Relaxed structures from a DFT study of Si on Hf's site in a stack of monoclinic HfO2(010) between W(110) electrodes

They can include metastable forms and reference structures, such as a clean host or a free molecule. Learned potentials proposed many of the starting structures, and made any amorphous part.

A periodic cell (Hf55O112SiW75), relaxed in r2SCAN:
243
Lattice="10.59 0 0 -1.6816 10.0883 0 0.0803 -0.7164 30.0287" pbc="T T T"
W 5.748 4.886 0.023
W 6.124 7.557 0.049
W 5.541 2.243 0.104
W 0.762 6.172 0.065
W 3.323 6.872 0.118
W 3.206 4.236 0.184
W 8.513 5.536 0.157
W 4.098 0.463 2.198
W 6.824 1.139 2.18
W 9.534 1.817 2.177
W 1.652 2.474 2.212
W 9.801 4.493 2.228
W 7.339 6.53 2.247
W 4.883 8.556 2.22
W 7.61 9.216 2.208
W -0.273 9.886 2.195
W 4.362 3.159 2.263
W 7.077 3.836 2.261
W 1.899 5.167 2.276
W 4.652 5.853 2.302
W -0.54 7.2 2.256
W 2.176 7.876 2.263
W 8.056 0.137 4.446
W 8.311 2.82 4.443
W 0.175 0.81 4.459
W 2.882 1.478 4.461
W 5.596 2.143 4.479
W 0.428 3.489 4.475
W 3.139 4.164 4.511
W 5.856 4.851 4.485
W 8.566 5.516 4.488
W 0.686 6.203 4.491
W 3.389 6.867 4.506
W 6.116 7.547 4.477
W 8.825 8.211 4.458
W 0.934 8.891 4.484
W 3.645 9.553 4.47
W 4.102 0.461 6.745
W 6.811 1.147 6.659
W 9.555 1.797 6.678
W 4.369 3.161 6.733
W 7.091 3.834 6.727
W 9.812 4.507 6.697
W 1.895 5.161 6.729
W 4.633 5.862 6.714
W 7.359 6.523 6.709
W -0.551 7.197 6.739
W 4.883 8.553 6.71
W 7.582 9.204 6.702
W -0.275 9.864 6.712
W 1.643 2.484 6.752
W 2.162 7.862 6.753
W 8.35 2.834 8.742
W 8.016 0.135 8.941
W 0.102 0.767 8.909
W 2.838 1.515 8.906
W 3.165 4.259 8.875
W 5.892 4.886 8.906
W 0.573 6.137 8.904
W 3.243 6.917 8.885
W 6.045 7.516 8.909
W 8.819 8.196 8.937
W 3.655 9.656 8.912
W 5.617 2.1 9.01
W 0.438 3.502 9.113
W 8.534 5.488 9.116
W 0.869 8.94 9.126
O 2.246 3.031 10.318
O 2.73 8.378 10.359
O 4.449 4.799 10.547
O -0.099 1.97 10.597
O 8.187 0.067 10.92
O 5.577 7.623 10.905
O 5.938 2.59 11.052
O 0.663 9.264 11.134
Hf 7.415 8.447 11.435
Hf 7.869 3.543 11.505
Hf 3.953 2.907 11.555
Hf 6.45 0.624 11.796
Hf 0.983 0.759 11.779
Hf 0.098 5.758 11.889
Hf 5.466 5.914 11.972
Si 1.901 8.579 12.018
O 1.835 6.96 12.394
O 2.7 1.584 12.533
O 7.918 1.877 12.657
O 7.148 6.887 12.738
O 3.194 9.452 12.691
O 9.27 4.428 12.82
O 8.636 9.498 12.851
O 4.014 4.39 13.019
O 6.635 4.448 13.002
O 1.261 4.582 13.063
O 5.823 9.48 13.205
O 5.19 1.878 13.254
O -0.793 6.911 13.286
O 0.108 1.818 13.383
O 4.436 6.875 13.385
O 0.939 9.11 13.425
Hf 2.741 5.785 14.032
Hf 8.962 0.756 14.057
Hf 8.125 5.781 14.086
Hf 3.668 0.711 14.15
Hf 0.118 3.515 14.485
Hf -0.714 8.568 14.549
Hf 5.371 3.548 14.552
Hf 4.593 8.545 14.561
O 8.94 2.49 15.146
O 3.634 2.479 15.198
O 2.783 7.516 15.158
O 8.156 7.499 15.214
O 6.823 4.9 15.539
O 5.045 -0.137 15.561
O 7.703 -0.117 15.636
O 10.319 -0.123 15.599
O 1.548 4.919 15.57
O 4.168 4.931 15.629
O 9.489 4.917 15.593
O 2.357 -0.065 15.67
O 6.298 2.446 15.976
O 0.982 2.504 16.027
O 0.169 7.511 16.019
O 5.486 7.505 16
Hf 2.731 3.54 16.7
Hf 8.041 3.516 16.666
Hf 1.895 8.559 16.688
Hf 7.227 8.578 16.688
Hf 6.319 0.732 17.125
Hf 0.996 0.755 17.131
Hf 0.161 5.767 17.12
Hf 5.449 5.784 17.14
O 2.723 1.807 17.798
O 8.034 1.791 17.77
O 1.896 6.835 17.788
O 7.187 6.826 17.784
O 9.313 4.396 18.133
O 3.193 9.45 18.123
O 8.491 9.446 18.146
O 1.369 4.402 18.249
O 4.016 4.411 18.168
O 6.66 4.38 18.205
O 5.841 9.431 18.247
O 0.542 9.437 18.254
O 0.087 1.797 18.637
O 5.392 1.794 18.61
O -0.737 6.82 18.614
O 4.539 6.842 18.613
Hf 8.938 0.744 19.292
Hf 3.649 0.754 19.281
Hf 2.798 5.796 19.303
Hf 8.096 5.771 19.275
Hf 0.083 3.527 19.738
Hf 5.374 3.53 19.722
Hf -0.728 8.552 19.723
Hf 4.561 8.577 19.738
O 3.629 2.495 20.363
O 8.914 2.49 20.358
O 2.818 7.525 20.404
O 8.12 7.501 20.367
O 7.656 -0.132 20.745
O 6.8 4.913 20.72
O 2.375 -0.134 20.755
O 5.011 -0.122 20.841
O 10.305 -0.14 20.828
O 1.514 4.935 20.766
O 4.157 4.911 20.879
O 9.449 4.913 20.865
O 0.992 2.483 21.21
O 6.268 2.466 21.203
O 0.181 7.518 21.223
O 5.48 7.489 21.186
Hf 2.714 3.541 21.899
Hf 7.987 3.533 21.874
Hf 7.201 8.548 21.858
Hf 1.903 8.592 21.902
Hf 1.013 0.719 22.3
Hf 6.255 0.772 22.351
Hf 0.154 5.787 22.35
Hf 5.417 5.798 22.365
O 2.746 1.796 22.932
O 8.019 1.77 22.942
O 7.179 6.842 23.032
O 1.882 6.885 23.066
O 6.603 4.361 23.338
O 5.819 9.361 23.306
O 1.342 4.39 23.433
O 3.948 4.447 23.441
O 9.274 4.362 23.395
O 8.514 9.349 23.364
O 0.543 9.451 23.425
O 3.184 9.466 23.38
O 0.11 1.742 23.77
O -0.704 6.824 23.843
O 4.495 6.857 23.846
O 5.359 1.866 23.864
Hf 8.91 0.629 24.362
Hf 3.592 0.808 24.517
Hf 8.1 5.742 24.455
Hf 2.75 5.803 24.534
Hf -0.006 3.429 24.937
Hf 4.565 8.658 24.906
Hf 5.282 3.592 24.991
Hf -0.649 8.599 25.006
O 7.381 0.135 25.62
O 9.08 2.174 25.623
O 3.476 2.549 25.638
O 6.688 4.995 25.724
O 2.388 -0.116 25.915
O 4.952 -0.034 25.936
O 1.319 4.95 25.918
O 8.569 7.199 25.871
O 3.085 7.414 25.947
O 10.134 -0.389 26.094
O 9.262 4.637 26.14
O 3.959 4.946 26.225
O 5.833 7.607 26.309
O 0.519 7.583 26.433
O 0.849 2.412 26.517
O 6.135 2.674 26.599
Hf 2.446 3.6 27.094
Hf 1.976 8.902 27.166
Hf -0.2 5.947 27.336
Hf 6.416 0.754 27.386
Hf 9.928 1.252 27.392
Hf 7.494 4.091 27.372
Hf 7.503 8.091 27.364
Hf 4.509 6.582 27.501
O 8.24 -0.272 27.921
O 8.204 2.185 27.924
O 4 8.731 27.901
O 8.521 6.033 28.228
O 0.64 4.34 28.346
O 6.001 5.289 28.267
O 4.509 0.861 28.428
O 2.339 2.408 28.778
W 3.002 0.707 29.89
W 3.724 8.709 29.911
W 8.155 -0.593 29.956
W 0.315 -0.004 29.998
W 8.368 2.206 29.962
W 0.517 2.716 29.971
W 8.943 7.448 29.987
W 1.018 8.153 29.999

A periodic cell (Hf55O112SiW75), relaxed in r2SCAN:
243
Lattice="10.59 0 0 -1.6816 10.0883 0 0.0803 -0.7164 30.0287" pbc="T T T"
W 5.762 4.882 0.02
W 6.137 7.554 0.046
W 5.558 2.242 0.105
W 0.78 6.168 0.062
W 3.34 6.87 0.116
W 3.222 4.235 0.179
W 8.528 5.535 0.15
W 4.118 0.46 2.194
W 6.844 1.135 2.176
W 9.554 1.813 2.174
W 1.672 2.47 2.206
W 9.822 4.487 2.221
W 7.36 6.526 2.241
W -0.518 7.195 2.248
W 4.902 8.553 2.215
W 7.63 9.212 2.202
W -0.255 9.883 2.19
W 4.381 3.156 2.26
W 7.097 3.834 2.255
W 1.918 5.163 2.271
W 4.672 5.85 2.296
W 2.196 7.875 2.258
W 8.078 0.133 4.439
W 0.197 0.808 4.448
W 8.335 2.815 4.439
W 8.848 8.204 4.446
W 2.903 1.475 4.455
W 5.622 2.139 4.469
W 0.451 3.487 4.473
W 3.163 4.162 4.505
W 5.881 4.845 4.478
W 8.593 5.507 4.477
W 0.707 6.196 4.479
W 3.414 6.862 4.503
W 6.139 7.544 4.468
W 0.957 8.885 4.475
W 3.672 9.55 4.461
W 4.131 0.466 6.718
W 6.839 1.138 6.66
W 9.581 1.788 6.682
W 1.666 2.48 6.748
W 4.408 3.162 6.72
W 7.123 3.823 6.714
W -0.747 4.5 6.695
W 1.926 5.162 6.725
W 4.667 5.866 6.712
W 7.396 6.509 6.686
W -0.525 7.181 6.72
W 2.189 7.87 6.736
W 4.908 8.547 6.703
W 7.62 9.205 6.685
W -0.263 9.867 6.69
W 8.373 2.827 8.743
W 3.215 4.251 8.829
W 6.158 7.51 8.848
W 8.05 0.127 8.948
W 0.129 0.768 8.945
W 2.889 1.509 8.88
W 5.951 4.853 8.909
W 0.659 6.172 8.89
W 3.27 6.909 8.92
W 8.852 8.192 8.935
W 3.686 9.622 8.889
W 5.632 2.083 9.01
W 0.854 8.93 8.981
W 0.459 3.489 9.12
W 8.592 5.476 9.111
O 2.284 3.064 10.251
O 4.464 4.913 10.504
O 0.067 1.89 10.615
O 3.313 8.25 10.568
O 5.716 7.473 10.809
O 8.111 -0.025 10.92
O 5.939 2.644 11.044
O 0.975 9.255 11.042
Hf 7.44 8.405 11.43
Hf 3.946 2.972 11.523
Hf 7.875 3.576 11.5
Hf 6.424 0.669 11.819
Si 2.216 8.476 11.767
Hf 1.087 0.592 11.889
Hf 0.062 5.824 11.904
Hf 5.456 5.916 12.042
O 2.704 1.719 12.499
O 1.794 7.049 12.456
O 7.927 1.882 12.611
O 9.262 4.455 12.826
O 7.105 6.909 12.803
O 3.069 9.464 12.809
O 8.491 9.494 12.878
O 4.008 4.432 13.007
O 6.631 4.446 13.028
O 1.234 4.644 13.071
O 5.712 9.537 13.229
O 5.173 1.889 13.253
O -0.833 6.947 13.314
O 0.108 1.795 13.395
O 4.384 6.927 13.376
O 0.452 9.556 13.382
Hf 8.929 0.759 14.049
Hf 3.563 0.734 14.14
Hf 2.715 5.804 14.06
Hf 8.107 5.784 14.123
Hf 0.102 3.498 14.469
Hf 5.345 3.536 14.559
Hf -0.778 8.585 14.616
Hf 4.536 8.586 14.593
O 8.91 2.508 15.126
O 3.593 2.501 15.186
O 2.722 7.546 15.161
O 8.095 7.494 15.257
O 5.002 -0.104 15.587
O 7.672 -0.11 15.65
O 10.281 -0.107 15.631
O 1.526 4.918 15.583
O 4.14 4.944 15.625
O 6.795 4.904 15.559
O 9.471 4.916 15.603
O 2.372 -0.09 15.752
O 0.958 2.499 16.036
O 6.271 2.455 15.989
O 0.147 7.508 16.041
O 5.427 7.52 16.026
Hf 2.704 3.544 16.711
Hf 8.025 3.518 16.672
Hf 1.878 8.568 16.727
Hf 7.181 8.587 16.714
Hf 6.29 0.739 17.134
Hf 0.14 5.764 17.131
Hf 5.424 5.788 17.147
Hf 0.98 0.758 17.154
O 2.706 1.815 17.814
O 8.021 1.793 17.771
O 1.872 6.827 17.809
O 7.149 6.834 17.808
O 9.293 4.396 18.143
O 3.999 4.414 18.172
O 6.644 4.381 18.216
O 8.469 9.446 18.165
O 3.177 9.453 18.151
O 1.351 4.397 18.261
O 0.524 9.439 18.295
O 5.815 9.44 18.263
O 5.373 1.799 18.623
O -0.761 6.82 18.625
O 4.518 6.842 18.63
O 0.07 1.798 18.654
Hf 8.919 0.748 19.301
Hf 3.63 0.759 19.3
Hf 2.782 5.797 19.314
Hf 8.075 5.773 19.28
Hf 0.066 3.529 19.749
Hf 5.36 3.535 19.73
Hf -0.748 8.55 19.739
Hf 4.542 8.577 19.751
O 3.615 2.5 20.376
O 8.896 2.494 20.366
O 2.802 7.526 20.419
O 8.102 7.498 20.381
O 6.785 4.916 20.731
O 2.361 -0.128 20.779
O 7.641 -0.129 20.757
O 10.288 -0.138 20.84
O 1.499 4.936 20.778
O 4.996 -0.119 20.854
O 4.143 4.913 20.889
O 9.434 4.915 20.875
O 0.978 2.485 21.222
O 6.255 2.47 21.211
O 0.169 7.519 21.234
O 5.466 7.492 21.198
Hf 2.702 3.542 21.91
Hf 7.975 3.536 21.881
Hf 1.891 8.594 21.913
Hf 7.188 8.55 21.866
Hf 1.003 0.72 22.307
Hf 6.245 0.774 22.355
Hf 0.144 5.787 22.355
Hf 5.406 5.799 22.369
O 2.735 1.799 22.945
O 8.01 1.773 22.949
O 7.168 6.844 23.041
O 1.871 6.886 23.077
O 6.594 4.362 23.346
O 5.81 9.364 23.313
O 1.333 4.391 23.442
O 3.94 4.447 23.45
O 9.266 4.362 23.403
O 8.506 9.35 23.372
O 0.535 9.453 23.436
O 3.176 9.466 23.39
O 0.101 1.744 23.778
O -0.712 6.825 23.847
O 5.352 1.866 23.871
O 4.486 6.858 23.853
Hf 8.904 0.633 24.364
Hf 3.586 0.808 24.523
Hf 8.093 5.745 24.456
Hf 2.743 5.804 24.538
Hf -0.011 3.431 24.94
Hf 4.561 8.66 24.908
Hf 5.28 3.592 24.994
Hf -0.653 8.598 25.008
O 7.38 0.133 25.626
O 9.076 2.175 25.629
O 3.477 2.547 25.646
O 6.687 4.994 25.729
O 2.386 -0.117 25.925
O 4.95 -0.034 25.941
O 1.318 4.949 25.925
O 8.564 7.2 25.869
O 3.084 7.411 25.955
O 10.134 -0.389 26.098
O 9.262 4.638 26.148
O 3.959 4.945 26.23
O 5.834 7.606 26.309
O 0.518 7.578 26.432
O 0.85 2.411 26.518
O 6.138 2.673 26.601
Hf 2.45 3.599 27.095
Hf 1.977 8.898 27.165
Hf -0.191 5.943 27.341
Hf 6.421 0.754 27.387
Hf 9.933 1.25 27.389
Hf 7.5 4.088 27.37
Hf 7.504 8.088 27.363
Hf 4.514 6.58 27.498
O 8.247 -0.273 27.923
O 8.209 2.182 27.926
O 4.007 8.731 27.899
O 8.528 6.044 28.229
O 0.647 4.331 28.349
O 6.011 5.291 28.268
O 4.52 0.861 28.433
O 2.352 2.404 28.777
W 3.015 0.704 29.89
W 3.74 8.707 29.905
W 8.17 -0.598 29.952
W 0.33 -0.005 29.997
W 8.382 2.203 29.959
W 0.531 2.713 29.967
W 8.959 7.447 29.984
W 1.036 8.149 29.996

A periodic cell (Hf55O112SiW75), relaxed in r2SCAN:
243
Lattice="10.59 0 0 -1.6816 10.0883 0 0.0803 -0.7164 30.0287" pbc="T T T"
W 5.77 4.934 0.017
W 5.571 2.299 0.102
W 8.534 5.595 0.134
W 0.786 6.215 0.062
W 3.348 6.921 0.12
W 6.14 7.602 0.052
W 3.229 4.288 0.176
W 4.125 0.519 2.188
W 6.851 1.192 2.17
W 9.558 1.872 2.167
W 1.676 2.53 2.204
W 7.107 3.893 2.247
W 9.827 4.544 2.213
W 7.369 6.583 2.233
W -0.515 7.253 2.246
W 4.909 8.609 2.206
W 7.637 9.27 2.197
W -0.253 9.941 2.189
W 4.387 3.211 2.252
W 1.921 5.219 2.268
W 4.676 5.905 2.294
W 2.199 7.932 2.256
W 8.081 0.196 4.428
W 0.198 0.874 4.44
W 2.907 1.539 4.446
W 8.344 2.877 4.438
W 8.851 8.264 4.443
W 5.628 2.2 4.454
W 0.451 3.552 4.471
W 3.165 4.225 4.504
W 5.89 4.904 4.463
W 8.6 5.567 4.474
W 0.708 6.258 4.483
W 3.418 6.923 4.49
W 6.147 7.605 4.456
W 0.96 8.951 4.459
W 3.678 9.61 4.455
W 1.409 -0.133 6.659
W 4.139 0.538 6.695
W 6.841 1.197 6.653
W 9.579 1.857 6.677
W 1.665 2.561 6.748
W 4.411 3.229 6.705
W 7.122 3.877 6.699
W -0.735 4.589 6.724
W 1.923 5.229 6.725
W 4.681 5.925 6.684
W 7.4 6.569 6.681
W -0.518 7.251 6.719
W 2.181 7.929 6.709
W 4.916 8.613 6.687
W 7.614 9.266 6.68
W 8.374 2.894 8.743
W 3.231 4.317 8.839
W 3.344 6.966 8.818
W 8.039 0.196 8.947
W 0.107 0.809 8.941
W 2.922 1.623 8.877
W 5.961 4.91 8.879
W 6.162 7.561 8.866
W 8.804 8.255 8.911
W 0.835 9.086 8.874
W 3.656 9.659 8.881
W 5.641 2.117 9
W 8.608 5.52 9.043
W 0.681 6.265 9.03
W 0.491 3.546 9.15
O 2.302 3.143 10.273
O 4.555 4.852 10.505
O 3.251 8.24 10.531
O 0.147 1.877 10.602
O 5.66 7.495 10.814
O 8.032 0.038 10.899
O 5.925 2.53 11.033
Si 1.722 7.694 10.966
O 0.841 9.111 10.995
Hf 7.35 8.471 11.478
Hf 3.961 2.958 11.577
Hf 7.809 3.448 11.553
Hf 1.152 0.487 11.871
Hf 6.325 0.558 11.933
Hf 0.07 5.656 11.965
Hf 5.44 5.924 12.05
O 1.802 6.881 12.419
O 2.732 1.644 12.453
O 7.849 1.806 12.699
O 7.182 6.822 12.694
O 9.207 4.36 12.812
O 8.556 9.424 12.864
O 3.977 4.442 12.998
O 6.596 4.412 13.008
O 1.235 4.504 13.118
O 3.324 9.584 13.094
O 5.127 1.972 13.223
O 5.906 9.356 13.169
O 0.11 1.73 13.393
O -0.778 6.831 13.365
O 4.431 6.875 13.443
O 0.469 9.524 13.386
Hf 3.617 0.647 14.119
Hf 8.975 0.691 14.058
Hf 8.104 5.744 14.12
Hf 2.699 5.797 14.068
Hf 0.105 3.41 14.507
Hf 5.32 3.524 14.583
Hf -0.744 8.528 14.605
Hf 4.519 8.611 14.55
O 8.921 2.44 15.151
O 3.604 2.454 15.201
O 2.709 7.525 15.162
O 8.072 7.468 15.209
O 10.288 -0.165 15.628
O 7.65 -0.125 15.613
O 1.522 4.881 15.604
O 4.128 4.92 15.641
O 6.79 4.88 15.552
O 9.461 4.863 15.601
O 4.984 -0.142 15.706
O 2.372 -0.15 15.754
O 6.269 2.428 15.991
O 0.972 2.444 16.053
O 0.139 7.466 16.067
O 5.407 7.509 16.058
Hf 2.714 3.501 16.711
Hf 8.018 3.482 16.667
Hf 1.891 8.538 16.742
Hf 7.162 8.548 16.691
Hf 6.281 0.709 17.15
Hf 0.145 5.72 17.13
Hf 5.42 5.78 17.141
Hf 0.99 0.697 17.155
O 2.706 1.771 17.826
O 8.023 1.765 17.776
O 1.88 6.784 17.816
O 7.17 6.801 17.788
O 9.294 4.359 18.144
O 3.998 4.383 18.18
O 6.645 4.357 18.216
O 3.172 9.412 18.211
O 8.465 9.406 18.161
O 1.352 4.355 18.273
O 0.524 9.4 18.308
O 5.815 9.41 18.257
O 5.368 1.773 18.633
O -0.753 6.777 18.642
O 0.075 1.755 18.658
O 4.528 6.806 18.655
Hf 3.625 0.73 19.31
Hf 8.92 0.715 19.289
Hf 8.074 5.742 19.271
Hf 2.78 5.764 19.316
Hf 0.063 3.493 19.74
Hf 5.358 3.515 19.724
Hf -0.756 8.514 19.736
Hf 4.534 8.554 19.749
O 3.615 2.476 20.386
O 8.895 2.461 20.366
O 2.798 7.495 20.429
O 8.089 7.471 20.375
O 6.781 4.893 20.731
O 2.354 -0.154 20.787
O 7.634 -0.153 20.754
O 10.283 -0.169 20.845
O 1.495 4.909 20.786
O 4.99 -0.145 20.877
O 4.142 4.885 20.898
O 9.43 4.883 20.878
O 6.255 2.446 21.212
O 0.975 2.46 21.226
O 0.162 7.494 21.242
O 5.457 7.474 21.212
Hf 2.7 3.517 21.907
Hf 7.973 3.51 21.87
Hf 7.181 8.528 21.858
Hf 1.888 8.569 21.91
Hf 0.998 0.697 22.302
Hf 0.142 5.757 22.347
Hf 6.243 0.753 22.35
Hf 5.401 5.779 22.363
O 2.731 1.776 22.948
O 8.011 1.751 22.948
O 7.168 6.819 23.026
O 1.871 6.863 23.078
O 6.588 4.338 23.342
O 5.808 9.343 23.317
O 9.262 4.335 23.408
O 1.33 4.367 23.447
O 8.501 9.33 23.377
O 0.53 9.431 23.437
O 3.169 9.444 23.402
O 3.935 4.427 23.455
O 0.103 1.723 23.788
O 5.35 1.845 23.872
O -0.705 6.793 23.851
O 4.487 6.837 23.864
Hf 8.9 0.619 24.362
Hf 8.082 5.729 24.441
Hf 3.579 0.787 24.518
Hf 2.737 5.787 24.532
Hf -0.02 3.418 24.934
Hf 4.55 8.649 24.901
Hf 5.275 3.577 24.977
Hf -0.671 8.579 24.987
O 7.369 0.124 25.622
O 9.067 2.167 25.628
O 3.474 2.532 25.641
O 6.674 4.984 25.718
O 8.499 7.221 25.803
O 2.376 -0.139 25.922
O 4.938 -0.044 25.949
O 1.311 4.937 25.923
O 3.065 7.399 25.959
O 10.133 -0.391 26.107
O 9.248 4.638 26.177
O 3.954 4.936 26.236
O 5.814 7.607 26.322
O 0.483 7.561 26.443
O 0.844 2.407 26.523
O 6.133 2.669 26.602
Hf 2.453 3.589 27.078
Hf 1.957 8.874 27.151
Hf 7.499 8.091 27.338
Hf 6.416 0.748 27.378
Hf 9.927 1.25 27.387
Hf 7.478 4.083 27.36
Hf -0.187 5.92 27.356
Hf 4.497 6.574 27.498
O 8.244 -0.261 27.918
O 8.209 2.194 27.925
O 3.996 8.739 27.897
O 8.533 6.19 28.204
O 6.028 5.331 28.258
O 0.681 4.335 28.359
O 4.543 0.896 28.454
O 2.369 2.437 28.784
W 8.177 -0.555 29.942
W 3.023 0.747 29.894
W 3.748 8.757 29.893
W 0.337 0.052 30.002
W 8.392 2.255 29.951
W 0.535 2.767 29.961
W 8.97 7.504 29.984
W 1.042 8.193 30.007

A periodic cell (Hf55O112SiW75), relaxed in r2SCAN:
243
Lattice="10.59 0 0 -1.6816 10.0883 0 0.0803 -0.7164 30.0287" pbc="T T T"
W 5.785 4.872 0.026
W 5.578 2.229 0.111
W 0.8 6.158 0.067
W 3.361 6.858 0.126
W 6.157 7.544 0.051
W 3.243 4.222 0.186
W 8.55 5.525 0.155
W 4.141 0.445 2.204
W 6.87 1.119 2.185
W 9.58 1.797 2.183
W 1.693 2.455 2.22
W -0.746 4.474 2.229
W 4.931 8.538 2.225
W 7.658 9.197 2.215
W -0.23 9.867 2.2
W 4.404 3.14 2.266
W 7.123 3.818 2.265
W 1.943 5.147 2.28
W 4.7 5.835 2.306
W 7.385 6.512 2.25
W -0.494 7.181 2.26
W 2.219 7.86 2.269
W 8.365 2.795 4.448
W 8.111 0.116 4.451
W 0.229 0.782 4.476
W 2.932 1.453 4.47
W 5.647 2.119 4.479
W 0.479 3.462 4.484
W 3.192 4.142 4.511
W 5.908 4.826 4.487
W 8.62 5.491 4.493
W 0.737 6.179 4.491
W 3.442 6.845 4.508
W 6.173 7.526 4.483
W 8.88 8.188 4.468
W 0.984 8.868 4.497
W 3.7 9.53 4.472
W 6.868 1.122 6.656
W 9.616 1.768 6.702
W 4.424 3.129 6.734
W 7.15 3.803 6.734
W -0.724 4.477 6.702
W 1.951 5.131 6.718
W 4.699 5.838 6.716
W 7.423 6.498 6.709
W 4.951 8.522 6.711
W 7.659 9.178 6.726
W -0.219 9.836 6.745
W 4.151 0.44 6.751
W 1.694 2.448 6.767
W -0.49 7.158 6.751
W 2.223 7.839 6.751
W 8.404 2.798 8.757
W 3.222 4.222 8.835
W 8.035 0.129 8.935
W 5.962 4.866 8.916
W 0.647 6.12 8.919
W 3.317 6.87 8.861
W 6.16 7.499 8.925
W 3.736 9.637 8.9
W 0.211 0.716 8.959
W 2.927 1.408 8.989
W 5.647 2.093 9.008
W 8.868 8.117 8.97
W 0.51 3.464 9.087
W 8.613 5.446 9.124
W 1.052 8.836 9.173
O 2.28 3.051 10.264
O 2.973 8.307 10.342
O 4.464 4.842 10.525
O -0.019 2.025 10.578
O -1.531 9.39 10.637
O 8.146 0.082 10.925
O 5.614 7.593 10.875
O 5.927 2.615 11.037
Hf 3.932 2.957 11.536
Hf 7.835 3.574 11.522
Hf 7.371 8.494 11.541
Si 1.772 8.607 11.73
Hf 6.372 0.64 11.782
Hf 0.903 0.791 11.922
Hf 0.03 5.854 11.863
Hf 5.416 5.936 12.006
O 1.737 7.065 12.441
O 2.598 1.78 12.574
O 2.985 9.511 12.618
O 7.846 1.896 12.668
O 9.214 4.473 12.844
O 7.023 6.948 12.85
O 3.967 4.441 13.007
O 6.587 4.471 13.004
O 1.183 4.653 13.037
O 0.544 9.38 13.02
O 8.431 9.555 13.071
O 5.127 1.897 13.213
O -0.914 6.986 13.24
O 5.686 9.503 13.188
O 4.335 6.931 13.346
O -0.003 1.871 13.393
Hf 3.567 0.719 14.038
Hf 2.659 5.835 13.986
Hf 8.837 0.796 14.104
Hf 8.067 5.806 14.108
Hf 0.062 3.577 14.48
Hf -0.809 8.619 14.53
Hf 5.311 3.551 14.551
Hf 4.512 8.555 14.574
O 2.704 7.554 15.134
O 3.602 2.474 15.172
O 8.898 2.541 15.173
O 8.125 7.519 15.256
O 2.299 -0.101 15.54
O 4.973 -0.107 15.539
O 1.504 4.94 15.548
O 6.771 4.914 15.548
O 7.635 -0.11 15.638
O 4.123 4.94 15.621
O 9.444 4.959 15.597
O 10.253 -0.09 15.662
O 0.952 2.519 15.995
O 6.256 2.458 15.965
O 0.129 7.525 15.982
O 5.431 7.516 15.994
Hf 7.992 3.539 16.683
Hf 2.696 3.552 16.663
Hf 1.835 8.588 16.668
Hf 7.177 8.595 16.709
Hf 6.256 0.746 17.115
Hf 0.947 0.783 17.12
Hf 0.124 5.8 17.108
Hf 5.402 5.791 17.133
O 2.698 1.81 17.759
O 7.981 1.804 17.771
O 7.135 6.841 17.795
O 1.859 6.86 17.771
O 9.275 4.415 18.135
O 3.145 9.465 18.112
O 1.333 4.419 18.23
O 3.976 4.42 18.156
O 6.617 4.395 18.21
O 5.788 9.448 18.244
O 0.49 9.46 18.212
O 8.441 9.455 18.174
O 0.047 1.815 18.612
O 5.35 1.809 18.605
O -0.776 6.843 18.603
O 4.497 6.853 18.606
Hf 3.611 0.77 19.264
Hf 8.893 0.757 19.289
Hf 2.76 5.807 19.282
Hf 8.061 5.787 19.275
Hf 0.054 3.544 19.728
Hf 5.34 3.542 19.721
Hf -0.765 8.57 19.716
Hf 4.524 8.583 19.735
O 3.593 2.506 20.349
O 8.891 2.504 20.354
O 2.784 7.533 20.394
O 8.097 7.512 20.37
O 2.344 -0.127 20.732
O 7.625 -0.123 20.743
O 6.773 4.924 20.721
O 4.979 -0.111 20.834
O 10.274 -0.124 20.831
O 1.486 4.942 20.754
O 4.127 4.921 20.874
O 9.424 4.925 20.86
O 0.967 2.491 21.198
O 6.242 2.476 21.198
O 0.154 7.529 21.216
O 5.453 7.5 21.181
Hf 7.965 3.541 21.872
Hf 2.689 3.55 21.894
Hf 1.877 8.601 21.893
Hf 7.177 8.559 21.858
Hf 0.992 0.73 22.293
Hf 6.234 0.777 22.342
Hf 0.135 5.796 22.34
Hf 5.396 5.803 22.358
O 2.732 1.803 22.925
O 8.001 1.777 22.938
O 7.16 6.849 23.026
O 1.869 6.891 23.058
O 6.585 4.368 23.335
O 5.801 9.371 23.303
O 1.326 4.398 23.425
O 9.259 4.367 23.392
O 3.934 4.45 23.438
O 8.497 9.357 23.363
O 0.525 9.46 23.414
O 3.169 9.468 23.374
O 0.095 1.753 23.764
O -0.716 6.83 23.835
O 4.483 6.862 23.845
O 5.349 1.868 23.861
Hf 8.898 0.641 24.359
Hf 8.087 5.75 24.446
Hf 3.585 0.81 24.509
Hf 2.74 5.808 24.526
Hf -0.012 3.437 24.937
Hf 4.559 8.662 24.905
Hf 5.279 3.593 24.991
Hf -0.657 8.6 25
O 7.384 0.129 25.623
O 9.077 2.18 25.626
O 3.478 2.546 25.636
O 6.691 4.99 25.724
O 8.55 7.209 25.848
O 2.39 -0.123 25.909
O 4.95 -0.035 25.934
O 1.322 4.947 25.915
O 3.083 7.41 25.95
O 10.139 -0.385 26.094
O 9.267 4.646 26.144
O 3.961 4.945 26.223
O 5.832 7.606 26.307
O 0.511 7.578 26.43
O 0.852 2.413 26.511
O 6.144 2.67 26.594
Hf 2.453 3.597 27.093
Hf 1.98 8.894 27.16
Hf -0.181 5.939 27.348
Hf 6.425 0.749 27.39
Hf 9.939 1.248 27.393
Hf 7.505 4.083 27.367
Hf 7.508 8.085 27.359
Hf 4.519 6.575 27.501
O 8.251 -0.28 27.924
O 8.216 2.177 27.928
O 4.008 8.725 27.901
O 8.538 6.057 28.221
O 0.671 4.332 28.346
O 6.02 5.284 28.268
O 4.534 0.864 28.432
O 2.371 2.399 28.777
W 3.037 0.693 29.89
W 3.756 8.694 29.914
W 8.19 -0.607 29.957
W 0.348 -0.017 30.002
W 8.404 2.193 29.965
W 0.553 2.697 29.972
W 8.976 7.436 29.992
W 1.053 8.14 30.004
